Relaxed structures from a DFT study of CH3C(O)CC(CH3)O adsorbed on Al/Rh-terminated RhAl(110)

They can include metastable forms and reference structures, such as a clean host or a free molecule. Learned potentials proposed many of the starting structures, and made any amorphous part.

A slab (Al32C5H6O2Rh32), relaxed in rev-vdW-DF2 with the first 32 atoms held:
77
Lattice="10.3569 0 0 -3.4523 9.7646 0 0 0 25" pbc="T T F"
Rh 0.863 1.221 6
Al 3.452 1.221 6
Rh 6.042 1.221 6
Al 8.631 1.221 6
Al 0 3.662 6
Rh 2.589 3.662 6
Al 5.178 3.662 6
Rh 7.768 3.662 6
Rh -0.863 6.103 6
Al 1.726 6.103 6
Rh 4.315 6.103 6
Al 6.905 6.103 6
Al -1.726 8.544 6
Rh 0.863 8.544 6
Al 3.452 8.544 6
Rh 6.042 8.544 6
Al 0 0 8.114
Rh 2.589 0 8.114
Al 5.178 0 8.114
Rh 7.768 0 8.114
Rh -0.863 2.441 8.114
Al 1.726 2.441 8.114
Rh 4.315 2.441 8.114
Al 6.905 2.441 8.114
Al -1.726 4.882 8.114
Rh 0.863 4.882 8.114
Al 3.452 4.882 8.114
Rh 6.042 4.882 8.114
Rh -2.589 7.324 8.114
Al 0 7.324 8.114
Rh 2.589 7.324 8.114
Al 5.179 7.324 8.114
Rh 0.86 1.212 10.203
Al 3.454 1.225 10.239
Rh 6.036 1.225 10.182
Al 8.632 1.212 10.237
Al -0.002 3.67 10.237
Rh 2.595 3.657 10.182
Al 5.176 3.657 10.239
Rh 7.771 3.671 10.203
Rh -0.884 6.108 10.193
Al 1.722 6.104 10.234
Rh 4.31 6.103 10.182
Al 6.902 6.09 10.249
Rh 0.868 8.544 10.182
Al 3.456 8.543 10.234
Rh 6.062 8.539 10.194
Al -1.723 8.557 10.249
Rh 2.617 0.014 12.233
Rh -0.863 2.441 12.219
Rh 0.873 4.89 12.224
Rh 6.013 4.868 12.232
Rh 2.589 7.323 12.249
Rh 4.305 9.757 12.224
Rh 4.315 2.441 12.257
Rh -2.589 7.323 12.298
Al 5.188 0.001 12.437
Al 6.901 2.431 12.402
Al 1.729 2.451 12.402
Al 3.442 4.881 12.437
Al 0.004 7.319 12.384
Al 5.174 7.328 12.383
Al -1.722 4.894 12.66
Al 6.901 9.753 12.659
C 7.762 7.322 14.418
O -1.748 5.105 14.491
O 6.918 9.54 14.489
C -2.024 6.227 15.096
C 7.187 8.417 15.094
H -0.52 5.789 16.52
C -1.526 6.234 16.519
C 6.677 8.407 16.513
H 5.67 8.85 16.505
H -1.477 7.23 16.966
H 6.626 7.41 16.958
H 8.197 5.583 17.142
H -3.053 9.059 17.143

A slab (Al32C5H6O2Rh32), relaxed in rev-vdW-DF2 with the first 32 atoms held:
77
Lattice="10.3569 0 0 -3.4523 9.7646 0 0 0 25" pbc="T T F"
Rh 0.863 1.221 6
Al 3.452 1.221 6
Rh 6.042 1.221 6
Al 8.631 1.221 6
Al 0 3.662 6
Rh 2.589 3.662 6
Al 5.178 3.662 6
Rh 7.768 3.662 6
Rh -0.863 6.103 6
Al 1.726 6.103 6
Rh 4.315 6.103 6
Al 6.905 6.103 6
Al -1.726 8.544 6
Rh 0.863 8.544 6
Al 3.452 8.544 6
Rh 6.042 8.544 6
Al 0 0 8.114
Rh 2.589 0 8.114
Al 5.178 0 8.114
Rh 7.768 0 8.114
Rh -0.863 2.441 8.114
Al 1.726 2.441 8.114
Rh 4.315 2.441 8.114
Al 6.905 2.441 8.114
Al -1.726 4.882 8.114
Rh 0.863 4.882 8.114
Al 3.452 4.882 8.114
Rh 6.042 4.882 8.114
Rh -2.589 7.324 8.114
Al 0 7.324 8.114
Rh 2.589 7.324 8.114
Al 5.179 7.324 8.114
Rh 0.869 1.221 10.2
Rh 6.036 1.22 10.2
Al 8.631 1.221 10.199
Rh 2.593 3.645 10.224
Al -0.008 3.668 10.235
Rh 7.748 3.674 10.174
Rh -0.876 6.116 10.176
Al 1.726 6.103 10.214
Rh 4.328 6.09 10.176
Al 6.905 6.103 10.244
Al 3.46 8.537 10.235
Rh 6.061 8.531 10.174
Rh 0.859 8.561 10.224
Al 3.452 1.221 10.277
Al 5.174 3.648 10.265
Al -1.721 8.557 10.265
Rh 7.846 0.003 12.198
Rh 9.415 2.438 12.198
Rh 0.835 4.944 12.211
Rh 2.617 7.262 12.211
Rh 6.035 4.876 12.262
Rh -2.583 7.33 12.262
Al 0.044 0.008 12.433
Rh 2.613 0.094 12.362
Rh 4.292 2.347 12.362
Al 6.861 2.434 12.433
Al 3.467 4.84 12.405
Al 8.619 4.883 12.403
Al 5.19 7.322 12.403
Al -0.014 7.366 12.405
Al 1.573 2.493 12.511
Al 1.879 9.713 12.511
C 3.452 1.221 14.121
O 1.651 2.749 14.356
O 1.802 9.457 14.356
C 4.172 0.221 14.836
C 2.732 2.22 14.836
H 3.271 3.873 16.059
H 0.181 8.333 16.06
C 3.18 2.78 16.155
C 0.272 9.426 16.155
H 2.767 0.071 16.492
H 4.138 2.37 16.492
H 2.402 2.592 16.913
H 1.05 9.614 16.913

A slab (Al32C5H6O2Rh32), relaxed in rev-vdW-DF2 with the first 32 atoms held:
77
Lattice="10.3569 0 0 -3.4523 9.7646 0 0 0 25" pbc="T T F"
Rh 0.863 1.221 6
Al 3.452 1.221 6
Rh 6.042 1.221 6
Al 8.631 1.221 6
Al 0 3.662 6
Rh 2.589 3.662 6
Al 5.178 3.662 6
Rh 7.768 3.662 6
Rh -0.863 6.103 6
Al 1.726 6.103 6
Rh 4.315 6.103 6
Al 6.905 6.103 6
Al -1.726 8.544 6
Rh 0.863 8.544 6
Al 3.452 8.544 6
Rh 6.042 8.544 6
Al 0 0 8.114
Rh 2.589 0 8.114
Al 5.178 0 8.114
Rh 7.768 0 8.114
Rh -0.863 2.441 8.114
Al 1.726 2.441 8.114
Rh 4.315 2.441 8.114
Al 6.905 2.441 8.114
Al -1.726 4.882 8.114
Rh 0.863 4.882 8.114
Al 3.452 4.882 8.114
Rh 6.042 4.882 8.114
Rh -2.589 7.324 8.114
Al 0 7.324 8.114
Rh 2.589 7.324 8.114
Al 5.179 7.324 8.114
Rh 0.857 1.225 10.182
Al 3.454 1.212 10.237
Rh 6.039 1.212 10.203
Al 8.633 1.225 10.239
Al -0.002 3.657 10.239
Rh 2.592 3.671 10.203
Al 5.177 3.67 10.237
Rh 7.774 3.657 10.182
Rh -0.868 6.103 10.182
Al 1.723 6.09 10.249
Rh 4.295 6.108 10.194
Al 6.901 6.104 10.234
Al -1.722 8.543 10.234
Rh 0.884 8.539 10.194
Rh 6.047 8.544 10.182
Al 3.455 8.556 10.25
Rh 7.796 0.014 12.232
Rh 4.316 2.441 12.219
Rh 0.835 4.868 12.232
Rh 6.052 4.89 12.224
Rh -2.589 7.324 12.249
Rh -0.873 9.757 12.224
Rh -0.863 2.441 12.257
Rh 2.589 7.324 12.299
Al 0.01 0.001 12.437
Al 1.723 2.431 12.402
Al 6.908 2.451 12.401
Al 8.621 4.882 12.437
Al -0.004 7.328 12.384
Al 5.182 7.319 12.384
Al 3.456 4.894 12.656
Al 1.723 9.753 12.658
C 2.593 7.324 14.419
O 3.429 5.103 14.487
O 1.755 9.544 14.489
C 3.158 6.224 15.096
C 2.031 8.424 15.097
H 4.633 5.731 16.534
C 3.648 6.22 16.522
C 1.55 8.429 16.526
H 0.565 8.917 16.544
H 3.736 7.216 16.962
H 1.465 7.432 16.968
H 2.981 5.603 17.146
H 2.221 9.046 17.146

A slab (Al32C5H6O2Rh32), relaxed in rev-vdW-DF2 with the first 32 atoms held:
77
Lattice="10.3569 0 0 -3.4523 9.7646 0 0 0 25" pbc="T T F"
Rh 0.863 1.221 6
Al 3.452 1.221 6
Rh 6.042 1.221 6
Al 8.631 1.221 6
Al 0 3.662 6
Rh 2.589 3.662 6
Al 5.178 3.662 6
Rh 7.768 3.662 6
Rh -0.863 6.103 6
Al 1.726 6.103 6
Rh 4.315 6.103 6
Al 6.905 6.103 6
Al -1.726 8.544 6
Rh 0.863 8.544 6
Al 3.452 8.544 6
Rh 6.042 8.544 6
Al 0 0 8.114
Rh 2.589 0 8.114
Al 5.178 0 8.114
Rh 7.768 0 8.114
Rh -0.863 2.441 8.114
Al 1.726 2.441 8.114
Rh 4.315 2.441 8.114
Al 6.905 2.441 8.114
Al -1.726 4.882 8.114
Rh 0.863 4.882 8.114
Al 3.452 4.882 8.114
Rh 6.042 4.882 8.114
Rh -2.589 7.324 8.114
Al 0 7.324 8.114
Rh 2.589 7.324 8.114
Al 5.179 7.324 8.114
Rh 0.867 1.211 10.238
Rh 6.025 1.235 10.177
Al 8.635 1.219 10.223
Rh 2.61 3.642 10.203
Al 0.009 3.667 10.237
Al 5.183 3.672 10.246
Rh 7.759 3.674 10.167
Rh -0.86 6.102 10.185
Al 1.725 6.095 10.241
Rh 4.321 6.101 10.183
Al 6.908 6.108 10.236
Rh 0.844 8.546 10.19
Al 3.447 8.534 10.228
Rh 6.051 8.545 10.203
Al 3.447 1.221 10.265
Al -1.722 8.551 10.272
Rh 9.469 2.465 12.201
Rh 6.057 4.894 12.245
Rh -2.578 7.299 12.245
Rh 2.593 7.297 12.245
Rh 4.295 9.76 12.204
Rh 2.69 0.013 12.335
Rh 4.353 2.431 12.3
Rh 0.88 4.872 12.252
Al 6.927 2.447 12.37
Al -1.704 4.881 12.428
Al 3.451 4.878 12.414
Al 5.169 7.317 12.417
Al 1.77 9.709 12.379
Al 1.712 2.439 12.505
Al 0.009 7.315 12.457
Al 6.903 9.711 12.524
C 2.227 1.065 14.218
O 0.001 0.284 14.337
O 4.346 2.139 14.437
C 1.006 0.886 14.9
C 3.414 1.44 14.942
H -0.232 2.157 16.048
C 0.652 1.521 16.217
H 4.658 0.367 16.285
C 3.713 0.93 16.335
H 1.452 2.135 16.64
H 2.934 0.275 16.736
H 0.353 0.745 16.939
H 3.884 1.777 17.016

A slab (Al32C5H6O2Rh32), relaxed in rev-vdW-DF2 with the first 32 atoms held:
77
Lattice="10.3569 0 0 -3.4523 9.7646 0 0 0 25" pbc="T T F"
Rh 0.863 1.221 6
Al 3.452 1.221 6
Rh 6.042 1.221 6
Al 8.631 1.221 6
Al 0 3.662 6
Rh 2.589 3.662 6
Al 5.178 3.662 6
Rh 7.768 3.662 6
Rh -0.863 6.103 6
Al 1.726 6.103 6
Rh 4.315 6.103 6
Al 6.905 6.103 6
Al -1.726 8.544 6
Rh 0.863 8.544 6
Al 3.452 8.544 6
Rh 6.042 8.544 6
Al 0 0 8.114
Rh 2.589 0 8.114
Al 5.178 0 8.114
Rh 7.768 0 8.114
Rh -0.863 2.441 8.114
Al 1.726 2.441 8.114
Rh 4.315 2.441 8.114
Al 6.905 2.441 8.114
Al -1.726 4.882 8.114
Rh 0.863 4.882 8.114
Al 3.452 4.882 8.114
Rh 6.042 4.882 8.114
Rh -2.589 7.324 8.114
Al 0 7.324 8.114
Rh 2.589 7.324 8.114
Al 5.179 7.324 8.114
Rh 0.876 1.217 10.198
Al 3.454 1.229 10.239
Rh 6.035 1.234 10.167
Al 8.646 1.224 10.234
Al 0 3.661 10.239
Rh 2.595 3.661 10.188
Al 5.175 3.661 10.236
Rh 7.769 3.659 10.182
Rh -0.881 6.119 10.207
Al 1.719 6.094 10.23
Rh 4.32 6.103 10.199
Al 6.886 6.087 10.234
Al -1.734 8.545 10.244
Rh 0.851 8.54 10.199
Al 3.46 8.547 10.22
Rh 6.045 8.532 10.23
Rh 2.548 0.03 12.232
Rh 7.76 0.039 12.203
Rh 0.854 4.878 12.243
Rh 6.03 4.854 12.238
Rh 2.582 7.329 12.199
Al 5.205 0.024 12.346
Rh -0.852 2.44 12.253
Rh 4.327 2.443 12.251
Rh 7.779 7.287 12.276
Al 1.722 2.449 12.446
Al 6.922 2.451 12.432
Al -1.714 4.864 12.413
Al 3.435 4.875 12.417
Al 0.082 7.304 12.549
Al 0.002 0.021 12.567
Al 5.151 7.296 12.554
O -0.517 8.325 14.015
C 7.391 8.329 14.141
O 5.137 7.682 14.395
C -1.714 7.766 14.432
C 6.228 8.134 14.919
H -0.681 6.068 15.282
C -1.513 6.745 15.524
H 7.937 6.151 15.699
C 6.144 8.598 16.339
H 5.5 9.493 16.377
H -1.238 7.272 16.454
H 7.127 8.858 16.748
H 5.661 7.826 16.956
